Crystal record: Ca3At2I4 (P-1)

Ca3At2I4 was built from CaAt2 (P-3m1; itself a constructed crystal) by replacing 66.7% of the At by I in an ordered pattern.

Method
HSE06+D3: hybrid DFT (VASP), gave the structure
r2SCAN+D3(BJ): meta-GGA DFT (our DFT code), relaxed for itself
LDA+SOC: plane-wave DFT (VASP), at the HSE06+D3 geometry

Computing times, on virtual CPUs of a shared AMD EPYC server
Method | k-points | One run
HSE06+D3 (VASP) | 2×2×2 | not given
r2SCAN+D3(BJ) (our DFT code) | 4×4×4 | 2.2 min on 2 CPUs
LDA+SOC (VASP) | 4×4×4 | not given
r2SCAN+rVV10 (VASP) | 4×4×4 | not given
r2SCAN-L (VASP) | 4×4×4 | not given
One run is the wall time to compute the 9-atom cell from scratch, at fixed geometry with those k-points, plus any analysis of its bands, orbitals and charges, which differs between methods. Semilocal runs correct the energies, forces and stresses of HSE06+D3 (VASP) for a coarse k-mesh, and a single run's time leaves them out.

The formation energy's elemental references include the I2 molecule. Spin-orbit coupling splits the 6p bands of At by 2 eV or more, so the gaps, masses and densities of states of a method without it are rough. HSE06+D3 (VASP): In tests on layered crystals, this functional mostly had a layer's own lattice within 1%, but put the layers 2 to 3% too far apart. The HSE06+D3 k-mesh is coarse, which can put its gap about 0.05 eV off.

Structure
The crystal is triclinic (P-1). Its primitive cell in POSCAR format:
Ca3At2I4
1.0
0.0011 7.8667 -0.0094
6.8114 -3.9324 0.0214
-4.5585 0.0076 -7.2608
Ca I At
3 4 2
Direct
0 0 0
0.3319 0.6681 0.9998
0.6681 0.3319 0.0002
0.2527 0.8394 0.759
0.9208 0.1717 0.7589
0.0792 0.8283 0.2411
0.7473 0.1606 0.241
0.5796 0.492 0.7421
0.4204 0.508 0.2579

Ca has 2 At at 3.23 and 4 I at 3.14 to 3.15 Å.

Properties
Property | HSE06+D3 | r2SCAN+D3(BJ) | LDA+SOC
Band gap (eV) | 4.53 | 3.79 | 2.71
Formation energy (eV/atom) | n/a | −2.035 | n/a
Volume per atom (Å³) | 43.16 | 41.53 | n/a
Harmonic-mean hole mass (m_e) | n/a | 0.70 | n/a

In HSE06+D3 the gap is indirect; the valence edge is mainly At p and I p; the conduction edge is mainly Ca d. r2SCAN-L in the program VASP disagrees on the harmonic-mean hole mass, giving 0.89 m_e.

Stability
At 0 K, HSE06+D3 finds no imaginary vibration at the zone centre.